Relaxed structures from a DFT study of interstitial Na in Al7BN8 (Cm)

They can include metastable forms and reference structures, such as a clean host or a free molecule. Learned potentials proposed many of the starting structures, and made any amorphous part.

A periodic cell (Al42B6N48Na, charge -2, atomic moments summing to 0.6 μB), relaxed in r2SCAN:
97
Lattice="9.7657 0 0.0055 4.8829 -9.1373 0.0027 -0.0177 0 -10.5579" pbc="T T T"
Al 4.873 -9.111 -10.537
N 8.021 -9.061 -10.466
Al 9.884 -9.111 -10.504
Al 5.028 -6.071 -10.534
Al 9.818 -6.054 -10.536
Al 4.804 -3.021 -10.452
N 7.976 -3.031 -10.512
Al 9.842 -2.995 -10.474
Al 12.273 -7.57 -9.654
N 5.527 -4.552 -9.65
N 5.496 -7.611 -9.622
Al 7.378 -7.589 -9.592
N 10.398 -7.56 -9.629
Al 2.548 -4.48 -9.59
Al 7.388 -4.528 -9.604
N 10.407 -4.543 -9.639
N 5.515 -1.505 -9.639
Al 7.373 -1.536 -9.6
N 10.352 -1.454 -9.581
Al 2.501 -1.441 -9.532
Al 4.832 -4.445 -7.896
Al 4.838 -1.64 -7.879
N 7.903 -7.651 -7.768
Al 9.812 -7.661 -7.848
Al 4.932 -7.554 -7.846
N 12.793 -7.602 -7.849
N 2.948 -4.941 -7.76
Al 9.911 -4.567 -7.838
N 7.987 -4.424 -7.781
N 7.967 -1.67 -7.774
Al 9.88 -1.508 -7.799
N 2.955 -1.162 -7.685
Al 2.65 -3.051 -7.158
B 12.214 -6.233 -7.051
N 5.673 -9.062 -6.975
B 7.315 -9.038 -6.96
N 10.551 -6.156 -7.01
N 5.525 -6.015 -7.024
Al 7.369 -6.024 -6.963
N 5.83 -3.037 -6.976
B 7.408 -3.034 -6.986
N 10.522 -3.042 -6.993
N 5.516 -0.061 -7.011
Al 7.363 -0.055 -6.984
N 12.752 -6.255 -5.565
N 7.984 -3.028 -5.377
N 7.87 -9.084 -5.344
Al 4.884 -6.081 -5.291
Al 9.914 -6.124 -5.254
Al 5.07 -3.055 -5.271
Al 9.871 -3.037 -5.279
Al 4.886 -0.006 -5.283
Al 5.003 -9.112 -5.242
N 8.056 -6.091 -5.237
N 3.176 -3.093 -5.248
N 8.012 -0.03 -5.244
Al 2.576 -4.749 -4.59
N 5.665 -4.586 -4.445
Al 7.498 -4.568 -4.392
Al 2.51 -1.53 -4.398
Al 7.385 -1.517 -4.36
N 10.404 -7.653 -4.334
Al 12.292 -7.663 -4.344
N 5.503 -7.569 -4.342
Al 7.387 -7.557 -4.319
N 10.47 -4.561 -4.34
N 5.497 -1.505 -4.338
N 10.397 -1.523 -4.337
N 3.478 -5.424 -3.071
Al 5.194 -4.767 -2.695
Al 4.881 -7.551 -2.592
Al 9.87 -7.608 -2.56
Al 9.884 -4.533 -2.56
Al 4.949 -1.528 -2.558
Al 9.769 -1.428 -2.58
N 12.758 -7.966 -2.481
N 7.973 -7.447 -2.473
N 7.971 -4.659 -2.512
N 3.022 -1.467 -2.531
N 7.869 -1.461 -2.503
Na 3.004 -3.646 -2.248
Al 12.323 -6.313 -1.755
N 5.494 -9.053 -1.722
N 5.844 -6.154 -1.685
B 7.417 -6.14 -1.656
N 10.492 -6.062 -1.719
N 5.431 -3.141 -1.732
Al 7.332 -3.077 -1.672
N 10.54 -2.904 -1.691
B 7.331 -0.075 -1.708
N 5.692 -0.024 -1.705
Al 7.345 -9.042 -1.628
B 2.122 -2.147 -1.279
N 2.926 -2.877 -0.181
N 7.945 -6.065 -0.088
N 7.877 -0.011 -0.104
N 12.926 -6.042 -0.022

A periodic cell (Al42B6N48Na, charge -3), relaxed in r2SCAN:
97
Lattice="9.7657 0 0.0055 4.8829 -9.1373 0.0027 -0.0177 0 -10.5579" pbc="T T T"
Al 4.971 -6.129 -10.478
N 12.859 -6.117 -10.525
N 3.062 -0.035 -10.48
Al 9.736 -0.032 -10.493
Al 2.547 -1.746 -9.877
N 5.48 -1.557 -9.785
Al 7.312 -1.587 -9.815
Al 7.338 -4.525 -9.698
N 10.399 -1.587 -9.679
N 5.522 -7.667 -9.561
Al 7.402 -7.582 -9.619
N 10.32 -7.585 -9.639
Al 12.211 -7.587 -9.61
Al 2.473 -4.622 -9.645
N 10.361 -4.592 -9.644
N 5.449 -4.548 -9.649
N 3.239 -2.004 -8.21
Na 1.871 -0.36 -8.219
N 7.651 -1.835 -7.976
Al 5.01 -1.625 -7.968
Al 9.477 -1.571 -7.951
Al 4.842 -4.57 -7.876
N 7.886 -4.479 -7.885
Al 9.792 -4.536 -7.861
Al 4.822 -7.702 -7.769
Al 9.898 -7.627 -7.822
N 12.68 -7.442 -7.764
N 2.939 -4.795 -7.79
N 8.007 -7.623 -7.686
B 7.241 -3.103 -7.11
Al 7.481 -0.099 -7.054
N 10.539 -6.066 -6.996
B 12.172 -6.096 -7.011
N 5.457 -6.04 -7.019
Al 2.449 -3.117 -7.049
N 5.647 -3.118 -7.036
N 10.355 -2.973 -7.023
N 5.546 -0.069 -7.038
Al 7.301 -5.985 -6.946
N 5.977 -8.52 -6.542
B 7.357 -8.398 -6.444
N 7.807 -3.035 -5.64
N 12.739 -6.087 -5.391
Al 9.882 -9.128 -5.268
Al 4.877 -6.062 -5.269
Al 9.849 -6.064 -5.251
N 3.103 -3.001 -5.305
Al 5.001 -3.036 -5.287
Al 9.678 -2.994 -5.261
Al 4.952 -9.065 -5.154
N 8.009 -8.985 -5.211
N 7.969 -6.009 -5.206
N 7.973 -0.027 -5.228
Al 12.264 -7.634 -4.353
N 5.495 -4.56 -4.364
Al 2.478 -4.523 -4.413
N 10.374 -4.522 -4.399
Al 2.505 -1.497 -4.382
N 5.512 -1.509 -4.365
N 10.399 -1.489 -4.364
N 10.395 -7.593 -4.349
Al 7.418 -4.412 -4.295
Al 7.43 -1.63 -4.3
N 5.433 -7.508 -4.206
Al 7.322 -7.453 -4.222
Al 9.819 -7.568 -2.577
Al 4.983 -4.585 -2.595
N 3.046 -4.462 -2.595
Al 9.72 -4.515 -2.642
Al 9.737 -1.56 -2.603
Al 4.982 -1.522 -2.594
N 12.759 -7.676 -2.487
Al 4.892 -7.632 -2.477
N 3.052 -1.651 -2.542
N 7.906 -7.531 -2.435
N 7.843 -4.912 -2.429
N 7.853 -1.175 -2.422
Al 7.452 -3.051 -1.944
B 2.472 -3.12 -1.804
N 5.573 -3.056 -1.78
N 10.612 -3.065 -1.771
N 10.535 -9.082 -1.73
B 12.206 -9.058 -1.705
N 5.663 -6.122 -1.655
B 7.323 -6.145 -1.671
N 10.395 -6.035 -1.731
Al 12.234 -6.045 -1.71
N 0.623 -0.037 -1.682
Al 2.463 -0.039 -1.691
N 3.02 -3.196 -0.312
N 12.738 -9.091 -0.079
N 7.866 -6.105 -0.079
Al 4.907 -3.085 -0.081
N 8.014 -3.079 -0.111
Al 9.851 -9.13 0.006
Al 9.756 -6.075 -0.011
Al 9.873 -3.084 -0.045

A periodic cell (Al42B6N48Na, charge -3), relaxed in r2SCAN:
97
Lattice="9.7657 0 0.0055 4.8829 -9.1373 0.0027 -0.0177 0 -10.5579" pbc="T T T"
N 8.004 -9.071 -10.529
Al 14.597 -9.091 -10.547
N 12.887 -6.158 -10.528
Al 9.823 -3.046 -10.525
N 7.951 -3.048 -10.45
N 5.51 -7.616 -9.654
N 10.34 -4.598 -9.677
Al 12.207 -4.649 -9.69
N 10.339 -1.496 -9.675
Al 2.441 -1.443 -9.694
Al 12.312 -7.752 -9.554
N 10.395 -7.611 -9.65
Al 7.426 -7.476 -9.558
Al 7.507 -4.856 -9.648
N 5.488 -4.567 -9.639
N 5.492 -1.522 -9.638
Al 7.509 -1.241 -9.64
Na 6.568 -3.052 -8.404
Al 4.913 -7.612 -7.883
Al 9.796 -7.616 -7.878
N 2.874 -4.753 -7.858
Al 4.729 -4.687 -7.899
Al 4.736 -1.402 -7.898
N 2.882 -1.335 -7.86
Al 9.937 -4.568 -7.845
Al 9.927 -1.517 -7.846
N 7.901 -7.895 -7.7
N 12.786 -7.328 -7.697
N 8.104 -4.302 -7.519
N 8.088 -1.789 -7.526
Al 7.435 -6.075 -7.201
Al 7.436 -0.013 -7.197
N 4.896 -3.044 -7.071
N 5.68 -9.113 -6.994
N 5.545 -6.073 -7.037
N 10.563 -6.114 -6.991
B 12.181 -6.078 -7.014
Al 2.701 -3.043 -6.985
N 10.553 -3.04 -6.967
B 2.417 -0.013 -7.022
N 5.546 -0.013 -7.035
B 8.067 -3.046 -6.744
N 12.762 -6.041 -5.373
N 2.997 -0.049 -5.379
Al 4.956 -9.127 -5.282
N 12.86 -9.126 -5.323
Al 4.898 -6.077 -5.32
N 7.975 -6.1 -5.327
Al 9.836 -6.1 -5.28
Al 4.87 -3.045 -5.262
N 8.023 -3.044 -5.254
Al 4.898 -0.012 -5.318
Al 9.962 -3.043 -5.218
N 3.007 -3.044 -5.134
Al 7.367 -7.604 -4.464
Al 12.25 -7.623 -4.459
N 5.49 -7.586 -4.403
N 10.372 -7.639 -4.4
N 5.5 -4.562 -4.395
Al 7.388 -4.613 -4.406
N 5.5 -1.527 -4.395
Al 7.388 -1.477 -4.406
Al 2.477 -4.571 -4.315
N 10.381 -4.596 -4.325
Al 2.476 -1.518 -4.314
N 10.381 -1.491 -4.322
N 12.792 -7.723 -2.639
Al 4.938 -7.625 -2.634
Al 9.822 -7.602 -2.632
N 7.91 -7.507 -2.643
N 7.906 -4.674 -2.581
Al 4.951 -4.552 -2.608
Al 9.816 -4.595 -2.566
Al 4.95 -1.537 -2.608
Al 9.817 -1.493 -2.564
N 7.907 -1.416 -2.58
N 3.035 -4.452 -2.485
N 3.033 -1.639 -2.485
B 12.233 -9.126 -1.851
B 7.352 -6.106 -1.856
N 10.554 -9.134 -1.807
N 5.673 -6.091 -1.811
N 5.544 -9.113 -1.728
Al 7.386 -9.085 -1.697
N 10.428 -6.112 -1.729
Al 12.27 -6.144 -1.696
B 2.457 -3.046 -1.701
N 5.535 -3.044 -1.731
Al 7.377 -3.045 -1.668
N 10.564 -3.045 -1.732
N 12.748 -9.094 -0.422
N 7.869 -6.137 -0.429
N 2.979 -3.045 -0.12
Al 9.909 -9.126 -0.013
Al 5.025 -6.101 -0.016
Al 9.735 -6.138 0.004
Al 4.895 -3.044 -0.006

A periodic cell (Al42B6N48Na, charge +1), relaxed in r2SCAN:
97
Lattice="9.7657 0 0.0055 4.8829 -9.1373 0.0027 -0.0177 0 -10.5579" pbc="T T T"
Al 5.007 -6.106 -10.543
N 12.906 -6.116 -10.549
N 8.017 -3.016 -10.508
Al 9.743 -0.014 -10.53
Al 2.611 -1.575 -9.85
Al 2.546 -4.609 -9.693
Al 7.383 -4.625 -9.717
N 10.457 -4.567 -9.692
N 5.375 -1.536 -9.695
Al 7.22 -1.502 -9.668
N 5.489 -7.644 -9.62
Al 7.362 -7.639 -9.644
N 10.337 -7.563 -9.617
Al 12.235 -7.575 -9.637
N 5.496 -4.541 -9.641
N 10.461 -1.498 -9.646
Na 8.912 -2.837 -8.441
N 8.16 -4.874 -8.08
N 2.996 -1.776 -8.024
Al 4.924 -7.576 -7.862
Al 10.003 -4.755 -7.896
Al 4.974 -4.593 -7.861
Al 4.87 -1.516 -7.895
Al 9.792 -7.621 -7.84
N 12.798 -7.519 -7.791
N 3.06 -4.831 -7.817
Al 1.126 -1.446 -7.839
N 7.886 -7.775 -7.73
N 7.496 -1.576 -7.744
N 10.3 -9.129 -6.981
Al 12.164 -9.078 -6.957
N 10.658 -6.18 -6.971
B 12.258 -6.166 -6.988
N 5.554 -6.083 -6.986
Al 7.396 -6.066 -7.005
Al 2.585 -3.261 -6.974
N 10.497 -3.097 -7.013
N 5.586 -3.028 -6.953
N 5.781 -9.004 -6.922
B 7.028 -2.601 -6.781
B 7.252 -8.682 -6.719
N 7.836 -9.041 -5.356
N 12.758 -6.081 -5.387
N 7.784 -2.94 -5.431
Al 9.737 -9.092 -5.253
Al 4.879 -6.067 -5.27
Al 9.875 -6.079 -5.256
N 7.998 -6.047 -5.262
Al 9.727 -3.005 -5.343
Al 4.939 -9.1 -5.23
N 12.847 -9.095 -5.246
N 3.102 -3.032 -5.24
Al 4.946 -3.026 -5.188
N 5.491 -4.572 -4.357
Al 2.459 -4.535 -4.371
Al 7.357 -4.547 -4.385
N 10.337 -4.508 -4.398
Al 2.451 -1.528 -4.382
N 10.341 -1.518 -4.39
N 5.47 -7.566 -4.336
N 10.367 -7.605 -4.342
Al 12.242 -7.606 -4.344
Al 7.343 -7.496 -4.311
N 5.457 -1.459 -4.347
Al 7.335 -1.421 -4.317
Al 4.927 -7.615 -2.56
Al 9.829 -7.581 -2.574
Al 4.96 -4.559 -2.586
Al 9.82 -4.571 -2.613
N 3.036 -4.451 -2.563
N 3.025 -1.627 -2.555
Al 4.938 -1.511 -2.568
Al 9.829 -1.493 -2.599
N 12.786 -7.736 -2.51
N 7.913 -7.471 -2.528
N 7.916 -4.667 -2.542
N 7.916 -1.371 -2.508
B 2.477 -3.078 -1.791
N 10.595 -3.036 -1.804
N 5.524 -9.131 -1.709
Al 7.364 -9.112 -1.727
N 10.585 -9.112 -1.737
B 12.211 -9.114 -1.714
N 5.7 -6.087 -1.742
B 7.337 -6.101 -1.732
N 10.423 -6.067 -1.728
Al 12.262 -6.084 -1.706
N 5.556 -3.036 -1.745
Al 7.394 -3.029 -1.702
N 3.018 -3.108 -0.262
N 7.861 -6.118 -0.208
N 12.728 -9.131 -0.097
Al 9.982 -3.036 -0.063
N 8.019 -9.108 -0.007
Al 9.876 -9.092 -0.002
Al 9.761 -6.063 -0.009
Al 4.897 -3.07 -0.046

A periodic cell (Al42B6N48Na, charge -1), relaxed in r2SCAN:
97
Lattice="9.7657 0 0.0055 4.8829 -9.1373 0.0027 -0.0177 0 -10.5579" pbc="T T T"
Al 4.991 -6.106 -10.537
Al 9.762 -6.096 -10.519
N 12.866 -6.144 -10.496
Al 4.834 -3.052 -10.539
N 7.98 -3.064 -10.527
Al 9.857 -3.043 -10.503
N 3.133 -0.031 -10.511
Al 4.993 -0.028 -10.529
Al 9.713 -0.004 -10.545
Al 12.276 -7.777 -9.802
N 5.598 -7.641 -9.735
Al 7.433 -7.643 -9.668
N 10.4 -7.61 -9.605
Al 2.451 -4.612 -9.607
N 5.449 -4.558 -9.629
Al 7.333 -4.555 -9.638
N 10.334 -4.593 -9.593
N 5.473 -1.56 -9.616
Al 7.361 -1.559 -9.632
Al 2.457 -1.507 -9.587
N 10.338 -1.49 -9.623
N 13.173 -8.47 -8.328
Al 5.124 -7.817 -7.982
Al 9.711 -1.47 -7.873
N 7.917 -7.735 -7.799
Al 9.828 -7.595 -7.82
N 3 -4.601 -7.786
Al 4.894 -4.598 -7.845
N 7.822 -4.524 -7.786
Al 9.731 -4.497 -7.824
N 7.819 -1.892 -7.782
Al 4.913 -1.544 -7.834
N 3.019 -1.411 -7.74
Na 12.667 -6.794 -7.288
N 10.43 -9.135 -6.989
N 5.407 -6.205 -7.029
Al 7.303 -6.145 -6.968
N 5.647 -3.096 -6.987
B 7.273 -3.143 -7.008
N 10.294 -2.953 -7.006
Al 7.371 -0.27 -7.044
N 0.898 -0.065 -6.972
N 10.506 -5.983 -6.934
B 2.468 -0.084 -6.948
Al 2.381 -3.06 -6.827
B 11.838 -5.124 -6.451
N 7.874 -9.113 -5.358
N 7.809 -3.068 -5.38
Al 5.001 -9.134 -5.262
Al 9.761 -9.123 -5.258
N 12.878 -9.126 -5.313
Al 9.704 -3.038 -5.269
Al 4.848 -6.089 -5.236
N 7.93 -6.096 -5.234
Al 9.799 -6.047 -5.193
N 12.739 -6.042 -5.238
Al 5.004 -3.025 -5.22
N 3.181 -2.906 -5.152
Al 12.231 -7.627 -4.36
Al 2.368 -4.434 -4.446
Al 7.372 -1.497 -4.381
N 5.476 -7.6 -4.343
Al 7.348 -7.587 -4.334
N 10.347 -7.611 -4.346
N 5.485 -4.588 -4.343
Al 7.355 -4.595 -4.329
N 10.229 -4.506 -4.258
Al 2.473 -1.494 -4.308
N 5.513 -1.467 -4.341
N 10.354 -1.537 -4.341
Al 4.928 -7.636 -2.571
Al 9.819 -7.602 -2.561
Al 4.897 -4.548 -2.582
Al 4.924 -1.533 -2.577
Al 9.817 -1.521 -2.567
N 7.902 -1.436 -2.567
N 12.777 -7.752 -2.536
N 7.9 -7.49 -2.493
N 7.873 -4.714 -2.475
Al 9.784 -4.576 -2.501
N 2.982 -4.407 -2.504
N 3.012 -1.632 -2.478
B 7.324 -0.057 -1.776
N 5.669 -6.085 -1.739
B 7.318 -6.08 -1.706
N 10.414 -6.099 -1.681
Al 12.255 -6.082 -1.708
B 2.429 -3.061 -1.696
Al 7.348 -3.052 -1.693
N 5.507 -3.043 -1.704
N 10.557 -3.04 -1.694
N 0.64 -0.008 -1.715
Al 2.478 -0.002 -1.667
N 5.672 -0.008 -1.748
N 7.839 -0.102 -0.304
N 7.887 -6.086 -0.116
N 2.955 -3.06 -0.085

A periodic cell (Al105B15N120Na, charge +1), relaxed in r2SCAN:
241
Lattice="9.7746 -9.1373 5.2844 -9.7746 -9.1373 -5.2844 4.8652 -9.1373 -10.5552" pbc="T T T"
Al 0.035 -22.844 -13.139
Al 0.035 -19.813 -13.144
N -1.877 -19.717 -13.094
N -1.881 -17.003 -13.072
Al 0.028 -16.826 -13.136
Al -4.811 -16.742 -13.133
N 0.802 -21.33 -12.299
B -2.45 -18.308 -12.3
N 0.632 -18.321 -12.275
N 0.89 -15.371 -12.251
Al -2.364 -15.326 -12.309
N -4.216 -15.229 -12.272
N 2.949 -21.323 -10.679
N -1.928 -18.289 -10.684
N 2.981 -15.249 -10.659
N -1.991 -12.09 -10.71
Al 4.838 -21.336 -10.556
Al -0.029 -18.289 -10.56
Al -4.896 -15.236 -10.562
N -1.772 -15.226 -10.556
Al -0.046 -12.165 -10.623
N 3.119 -24.336 -10.51
Al 0.109 -21.322 -10.542
N 3.084 -18.267 -10.536
Al 0.102 -15.245 -10.536
Al 4.871 -15.242 -10.545
N 3.139 -12.192 -10.527
N 5.374 -19.815 -9.657
Al -2.405 -16.724 -9.66
Al -2.433 -13.73 -9.685
N 0.565 -13.662 -9.67
N 0.59 -10.682 -9.673
Al 2.473 -10.688 -9.665
N 5.496 -25.903 -9.634
Al 2.477 -22.849 -9.619
N 5.506 -22.81 -9.618
N 0.598 -19.78 -9.642
Al 2.477 -19.763 -9.64
N 0.573 -16.785 -9.632
Al 2.45 -16.788 -9.639
N -4.287 -16.735 -9.639
N 5.473 -16.741 -9.623
N -4.306 -13.732 -9.631
Al 2.463 -13.684 -9.639
N 5.484 -13.742 -9.632
N 5.464 -10.631 -9.646
N 8.17 -23.203 -8.067
Al 0.064 -19.813 -7.871
Al 0.045 -16.739 -7.859
Al 4.893 -16.726 -7.854
Al 9.793 -16.697 -7.859
Al 0.036 -13.713 -7.879
Al 4.927 -13.688 -7.861
Al 0.059 -10.651 -7.872
Al 4.93 -10.673 -7.863
N 3.05 -22.959 -7.784
Al 4.968 -22.852 -7.836
N 3.01 -19.65 -7.79
Al 4.927 -19.715 -7.85
N 2.987 -16.864 -7.8
N -1.871 -16.625 -7.808
N 7.898 -16.601 -7.795
N -1.877 -13.827 -7.828
N 7.898 -13.835 -7.796
Al -4.827 -13.71 -7.848
N 3.006 -13.58 -7.805
N -6.763 -10.806 -7.801
N 3.01 -10.78 -7.823
Al -4.85 -10.671 -7.84
N -1.862 -10.533 -7.796
N 3.041 -7.481 -7.766
N 7.494 -19.827 -7.718
N 10.505 -21.389 -7.01
N 0.666 -21.329 -7.026
Al 2.5 -21.31 -6.983
N 0.793 -18.272 -7.021
B 2.415 -18.269 -7.001
N -4.077 -15.245 -7.014
B -2.455 -15.238 -7.012
N 0.622 -15.219 -7.001
Al 2.46 -15.221 -6.983
N 5.679 -15.21 -7.014
B 7.31 -15.206 -6.997
N 10.409 -15.208 -6.982
B -7.332 -12.206 -7
N -4.247 -12.187 -6.997
Al -2.406 -12.188 -6.99
N 0.797 -12.184 -7.031
B 2.426 -12.185 -7.008
N 5.514 -12.182 -7
Al 7.354 -12.194 -6.983
N 5.681 -9.154 -7.018
N -4.08 -9.139 -7.013
B -2.446 -9.137 -6.989
N 0.647 -9.143 -7.001
Al 2.489 -9.142 -6.975
N 5.585 -21.278 -6.932
N 5.45 -18.194 -6.949
Al 7.293 -18.17 -6.943
N 10.692 -18.116 -6.915
B 7.024 -20.857 -6.761
N 2.92 -18.272 -5.386
N 12.752 -18.173 -5.368
N -1.927 -15.235 -5.395
N 7.843 -15.223 -5.404
N -6.807 -12.197 -5.407
N 2.958 -12.182 -5.412
N -1.914 -9.153 -5.403
N 2.977 -6.095 -5.392
Al 0.137 -18.271 -5.264
Al -0.03 -15.222 -5.282
N 3.103 -15.23 -5.26
Al 4.98 -15.226 -5.262
Al 9.74 -15.215 -5.266
Al -4.905 -12.192 -5.28
N -1.763 -12.191 -5.268
Al 0.115 -12.186 -5.266
Al 4.858 -12.182 -5.285
N 8.005 -12.189 -5.263
N -6.656 -9.154 -5.278
Al -0.011 -9.152 -5.279
N 3.128 -9.15 -5.254
Al -4.774 -9.146 -5.26
Al 5.005 -9.145 -5.262
N -1.731 -6.143 -5.283
Al 0.138 -6.124 -5.266
N 3.072 -21.322 -5.232
Al 4.918 -21.318 -5.18
Al 9.843 -18.252 -5.211
Al 4.812 -18.247 -5.249
N 7.986 -18.238 -5.239
N 0.579 -19.838 -4.377
Al 2.452 -19.828 -4.353
Al -2.395 -16.792 -4.359
Al 2.457 -16.714 -4.368
N -4.283 -13.689 -4.359
Al -2.403 -13.673 -4.372
N 0.6 -13.731 -4.363
Al 2.48 -13.733 -4.372
N 5.476 -13.681 -4.373
Al 7.356 -13.675 -4.383
N 10.377 -13.73 -4.356
N -4.282 -10.695 -4.365
Al -2.4 -10.704 -4.369
N 5.486 -10.691 -4.364
Al 7.368 -10.697 -4.376
Al -7.286 -10.64 -4.373
N 0.604 -10.647 -4.356
Al 2.485 -10.636 -4.362
Al -7.259 -7.655 -4.372
N 0.625 -7.661 -4.361
Al 2.503 -7.66 -4.362
N -4.286 -7.595 -4.357
Al -2.394 -7.608 -4.366
N 0.601 -4.571 -4.361
Al 2.481 -4.557 -4.354
N 5.45 -19.752 -4.337
Al 7.33 -19.704 -4.315
N 5.468 -16.761 -4.342
Al 7.343 -16.753 -4.346
N 0.569 -16.719 -4.347
N 10.37 -16.708 -4.335
Al 12.248 -16.645 -4.277
Al 0.089 -16.76 -2.56
Al 9.824 -16.763 -2.559
Al 4.928 -16.745 -2.569
Al 0.083 -13.695 -2.583
Al 4.947 -13.733 -2.599
Al 9.839 -13.705 -2.585
N 7.923 -13.608 -2.56
Al 0.074 -10.691 -2.575
Al 4.955 -10.652 -2.592
Al 0.092 -7.64 -2.584
Al 4.956 -7.647 -2.572
Al -4.63 -4.805 -2.616
Al 0.103 -4.642 -2.582
N 7.912 -16.885 -2.518
N 3.005 -16.656 -2.54
N 3.034 -13.832 -2.527
N -1.837 -13.556 -2.533
N -1.845 -10.806 -2.522
N 7.923 -10.792 -2.537
N 3.04 -10.55 -2.511
N 3.043 -7.764 -2.513
N -1.815 -7.566 -2.526
N -1.81 -4.871 -2.539
N 3.031 -4.465 -2.514
N -1.845 -16.81 -2.438
N 5.725 -12.194 -1.786
B 7.371 -12.225 -1.781
N 0.603 -18.326 -1.744
Al 2.463 -18.302 -1.713
B 2.458 -15.257 -1.732
N 0.815 -15.232 -1.732
N 5.538 -15.235 -1.723
Al 7.377 -15.241 -1.711
N 10.599 -15.232 -1.733
B 12.23 -15.224 -1.695
Al -2.395 -15.119 -1.671
B -2.434 -12.172 -1.727
N 0.671 -12.196 -1.7
Al 2.514 -12.191 -1.676
Al -2.399 -9.175 -1.707
N 0.83 -9.161 -1.728
B 2.455 -9.156 -1.716
N 5.539 -9.157 -1.69
Al 7.381 -9.136 -1.716
B -2.375 -6.216 -1.713
N 0.678 -6.137 -1.702
Al 2.513 -6.119 -1.695
Al -2.282 -3.306 -1.69
N 0.812 -3.084 -1.744
N 2.99 -15.275 -0.213
N 7.921 -12.259 -0.242
N 2.978 -9.151 -0.096
Al 0.025 -18.257 0.002
Al 0.135 -15.218 0.033
Al 4.89 -15.226 -0.001
Al 5.101 -12.196 -0.049
Al 9.811 -12.217 -0.029
Al 4.885 -9.172 0.038
Al 0.079 -9.121 0.006
N 8.036 -9.131 0.017
N 3.144 -6.108 0.032
Al 5.019 -6.106 0.03
Al 0.152 -3.058 0.023
N 3.163 -12.166 0.08
Al 7.507 -10.734 0.721
Al 2.523 -13.787 0.855
Al 7.463 -13.773 0.872
N 5.604 -13.723 0.876
N 5.597 -10.659 0.937
Al 2.35 -10.648 0.901
N 5.504 -7.66 0.943
Al 2.483 -7.587 0.917
Al 2.496 -4.614 0.915
Na 4.028 -11.993 2.161
N 7.909 -10.943 2.548
Al 9.79 -10.726 2.676
Al 6.041 -10.584 2.749
B 7.289 -8.625 3.847
